Relaxed structures: P63/mmc Ta2AlC(0001) on P63mc GaN(0001)B

4 cells of Ta2AlC(0001) on 4 of GaN(0001)B, with [2-1-10] along [11-20]; the film is strained by +3.7% and +3.7% in the plane and −3.0% along its normal. The learned potential PET-MAD placed the film on the substrate, for up to three pairs of terminations. DFT then relaxed up to 6 Å on each side of the interface, with the rest of the substrate held and the rest of the film rigid, and the same atoms of each slab alone.

The interface (8 Al, 8 C, 36 Ga, 36 N and 16 Ta atoms), relaxed in r2SCAN+rVV10:
104
Lattice="6.3647 0 0 3.1824 5.512 0 0 0 50.4" pbc="T T F"
N 3.184 5.51 7.479
Ga 1.424 0.818 8.58
Ga 4.944 0.817 8.58
Ga 3.183 3.868 8.577
N 3.182 1.832 9.006
Ga 6.364 3.672 9.178
N 6.365 1.86 9.459
N 4.795 4.577 9.458
N 7.934 4.577 9.457
Ga 3.182 1.835 11.151
Ga 6.365 1.818 11.385
Ga 4.758 4.6 11.385
Ga 7.971 4.6 11.384
N 1.62 0.933 11.947
N 4.744 0.933 11.946
N 3.182 3.638 11.946
N 6.364 3.672 11.987
Ga 1.591 0.919 13.91
Ga 4.774 0.919 13.91
Ga 3.182 3.675 13.91
Ga 6.365 3.675 13.91
N 3.182 1.837 14.549
N 6.365 1.837 14.549
N 4.774 4.593 14.549
N 7.956 4.593 14.549
Ga 3.182 1.837 16.501
Ga 6.365 1.837 16.501
Ga 4.774 4.593 16.501
Ga 7.956 4.593 16.501
N 1.591 0.919 17.14
N 4.774 0.919 17.14
N 3.182 3.675 17.14
N 6.365 3.675 17.14
Ga 1.591 0.919 19.093
Ga 4.774 0.919 19.093
Ga 3.182 3.675 19.093
Ga 6.365 3.675 19.093
N 3.182 1.837 19.732
N 6.365 1.837 19.732
N 4.774 4.593 19.732
N 7.956 4.593 19.732
Ga 3.182 1.837 21.684
Ga 6.365 1.837 21.684
Ga 4.774 4.593 21.684
Ga 7.956 4.593 21.684
N 1.591 0.919 22.323
N 4.774 0.919 22.323
N 3.182 3.675 22.323
N 6.365 3.675 22.323
Ga 1.591 0.919 24.275
Ga 4.774 0.919 24.275
Ga 3.182 3.675 24.275
Ga 6.365 3.675 24.275
N 3.182 1.837 24.914
N 6.365 1.837 24.914
N 4.774 4.593 24.914
N 7.956 4.593 24.914
Ga 7.956 4.594 26.84
Ga 3.198 1.846 26.865
Ga 6.349 1.847 26.866
Ga 4.774 4.575 26.866
N 1.591 0.919 27.486
N 4.773 0.92 27.497
N 3.183 3.673 27.496
N 6.365 3.675 27.501
Ga 4.777 0.638 29.441
Ga 1.592 0.92 29.378
Ga 2.942 3.819 29.44
Ga 6.604 3.814 29.446
N 3.174 1.834 30.234
N 6.376 1.836 30.24
N 4.777 4.604 30.24
Ta 7.961 2.811 31.633
Ta 6.414 5.491 31.633
Ta 9.495 5.483 31.621
Ta 4.775 2.758 31.669
C 1.588 0.918 32.798
C 4.776 0.932 32.857
C 3.194 3.672 32.856
C 6.365 3.676 32.853
Ta 3.196 1.846 34.015
Ta 6.36 1.847 34.011
Ta 4.778 4.586 34.011
Ta 7.961 4.598 33.995
Al 0.005 0.004 36.206
Al 3.187 0.004 36.206
Al 1.596 2.76 36.206
Al 4.778 2.76 36.206
Ta 3.186 1.842 38.378
Ta 6.368 1.842 38.378
Ta 4.777 4.598 38.378
Ta 7.96 4.598 38.378
C 1.596 0.924 39.59
C 4.778 0.924 39.59
C 3.187 3.68 39.59
C 6.369 3.68 39.59
Ta 0.002 0.005 40.794
Ta 3.185 0.005 40.794
Ta 1.593 2.761 40.794
Ta 4.776 2.761 40.794
Al 3.191 1.847 42.964
Al 6.373 1.847 42.964
Al 4.782 4.603 42.964
Al 7.965 4.603 42.964

The strained slab of P63/mmc Ta2AlC(0001) alone (8 Al, 8 C and 16 Ta atoms), relaxed in r2SCAN+rVV10:
32
Lattice="6.3647 0 0 3.1824 5.512 0 0 0 25.6" pbc="T T F"
Ta 3.171 0.005 7.156
Ta 6.353 0.005 7.156
Ta 4.762 2.761 7.156
Ta 7.944 2.761 7.156
C 1.577 0.922 8.286
C 4.759 0.922 8.287
C 3.168 3.678 8.286
C 6.35 3.678 8.286
Ta 3.167 1.84 9.512
Ta 6.349 1.84 9.512
Ta 4.758 4.596 9.512
Ta 7.94 4.596 9.512
Al 3.172 0.005 11.7
Al 6.354 0.005 11.7
Al 4.763 2.761 11.7
Al 7.946 2.761 11.7
Ta 3.171 1.843 13.872
Ta 6.353 1.843 13.872
Ta 4.762 4.599 13.872
Ta 7.944 4.599 13.872
C 1.581 0.925 15.083
C 4.763 0.925 15.083
C 3.172 3.681 15.083
C 6.354 3.681 15.083
Ta 3.17 0.006 16.288
Ta 6.352 0.006 16.288
Ta 4.761 2.762 16.288
Ta 7.943 2.762 16.288
Al 3.176 1.849 18.457
Al 6.358 1.849 18.457
Al 4.767 4.605 18.457
Al 7.949 4.605 18.457

The interface (8 Al, 8 C, 36 Ga, 36 N and 16 Ta atoms), relaxed in r2SCAN+rVV10:
104
Lattice="6.3647 0 0 3.1824 5.512 0 0 0 50.4" pbc="T T F"
N 3.184 5.51 7.4
Ga 1.424 0.818 8.5
Ga 4.944 0.817 8.501
Ga 3.183 3.868 8.498
N 3.182 1.832 8.927
Ga 6.364 3.672 9.098
N 6.365 1.86 9.379
N 4.795 4.577 9.379
N 7.934 4.577 9.378
Ga 3.182 1.835 11.072
Ga 6.365 1.818 11.306
Ga 4.758 4.6 11.306
Ga 7.971 4.6 11.305
N 1.62 0.933 11.867
N 4.744 0.933 11.867
N 3.182 3.638 11.867
N 6.364 3.672 11.908
Ga 1.591 0.919 13.83
Ga 4.774 0.919 13.83
Ga 3.182 3.675 13.83
Ga 6.365 3.675 13.83
N 3.182 1.837 14.469
N 6.365 1.837 14.469
N 4.774 4.593 14.469
N 7.956 4.593 14.469
Ga 3.182 1.837 16.422
Ga 6.365 1.837 16.422
Ga 4.774 4.593 16.422
Ga 7.956 4.593 16.422
N 1.591 0.919 17.061
N 4.774 0.919 17.061
N 3.182 3.675 17.061
N 6.365 3.675 17.061
Ga 1.591 0.919 19.013
Ga 4.774 0.919 19.013
Ga 3.182 3.675 19.013
Ga 6.365 3.675 19.013
N 3.182 1.837 19.652
N 6.365 1.837 19.652
N 4.774 4.593 19.652
N 7.956 4.593 19.652
Ga 3.182 1.837 21.604
Ga 6.365 1.837 21.604
Ga 4.774 4.593 21.604
Ga 7.956 4.593 21.604
N 1.591 0.919 22.244
N 4.774 0.919 22.244
N 3.182 3.675 22.244
N 6.365 3.675 22.244
Ga 1.591 0.919 24.196
Ga 4.774 0.919 24.196
Ga 3.182 3.675 24.196
Ga 6.365 3.675 24.196
N 3.182 1.837 24.835
N 6.365 1.837 24.835
N 4.774 4.593 24.835
N 7.956 4.593 24.835
Ga 3.184 1.838 26.785
Ga 6.366 1.838 26.784
Ga 4.774 4.594 26.784
Ga 7.957 4.594 26.768
N 1.592 0.919 27.398
N 4.775 0.911 27.423
N 3.176 3.68 27.423
N 6.373 3.68 27.423
Ga 1.593 0.92 29.331
Ga 4.775 0.867 29.38
Ga 3.138 3.702 29.38
Ga 6.411 3.701 29.379
N 3.183 1.838 29.958
N 6.368 1.838 29.96
N 4.775 4.596 29.96
Al 7.955 4.593 31.746
Al 3.22 1.859 31.834
Al 6.333 1.86 31.834
Al 4.777 4.554 31.834
Ta 3.194 0 33.905
Ta 1.597 2.766 33.905
Ta 4.778 2.758 33.921
Ta 9.543 5.509 33.907
C 1.592 0.919 35.106
C 4.776 0.917 35.125
C 3.183 3.677 35.125
C 6.368 3.676 35.124
Ta 3.18 1.835 36.328
Ta 6.367 1.834 36.33
Ta 4.772 4.596 36.33
Ta 7.953 4.591 36.336
Al -0.001 0 38.495
Al 3.182 0 38.495
Al 1.591 2.756 38.495
Al 4.773 2.756 38.495
Ta 3.187 1.838 40.669
Ta 6.369 1.838 40.669
Ta 4.778 4.594 40.669
Ta 7.96 4.594 40.669
C 1.596 0.92 41.833
C 4.779 0.92 41.833
C 3.188 3.676 41.833
C 6.37 3.676 41.833
Ta 0.004 -0.001 43.051
Ta 3.186 -0.001 43.051
Ta 1.595 2.756 43.051
Ta 4.777 2.756 43.051

The strained slab of P63/mmc Ta2AlC(0001) alone (8 Al, 8 C and 16 Ta atoms), relaxed in r2SCAN+rVV10:
32
Lattice="6.3647 0 0 3.1824 5.512 0 0 0 25.6" pbc="T T F"
Al 3.187 1.838 7.176
Al 6.365 1.839 7.176
Al 4.776 4.593 7.176
Al 7.958 4.595 7.176
Ta 0 -0.001 9.337
Ta 3.182 0 9.337
Ta 1.591 2.756 9.336
Ta 4.773 2.755 9.338
C 1.591 0.918 10.541
C 4.773 0.918 10.541
C 3.182 3.674 10.541
C 6.364 3.674 10.541
Ta 3.183 1.837 11.75
Ta 6.366 1.837 11.75
Ta 7.957 4.593 11.75
Ta 4.774 4.594 11.75
Al 4.772 2.755 13.9
Al 7.955 2.755 13.9
Al 6.364 5.511 13.9
Al 9.546 5.511 13.9
Ta 3.186 1.837 16.074
Ta 6.369 1.837 16.074
Ta 4.777 4.593 16.074
Ta 7.96 4.593 16.074
C 1.596 0.919 17.239
C 4.778 0.919 17.239
C 3.187 3.675 17.239
C 6.37 3.675 17.239
Ta 1.594 2.755 18.457
Ta 4.777 2.755 18.457
Ta 3.186 5.511 18.457
Ta 6.368 5.511 18.457
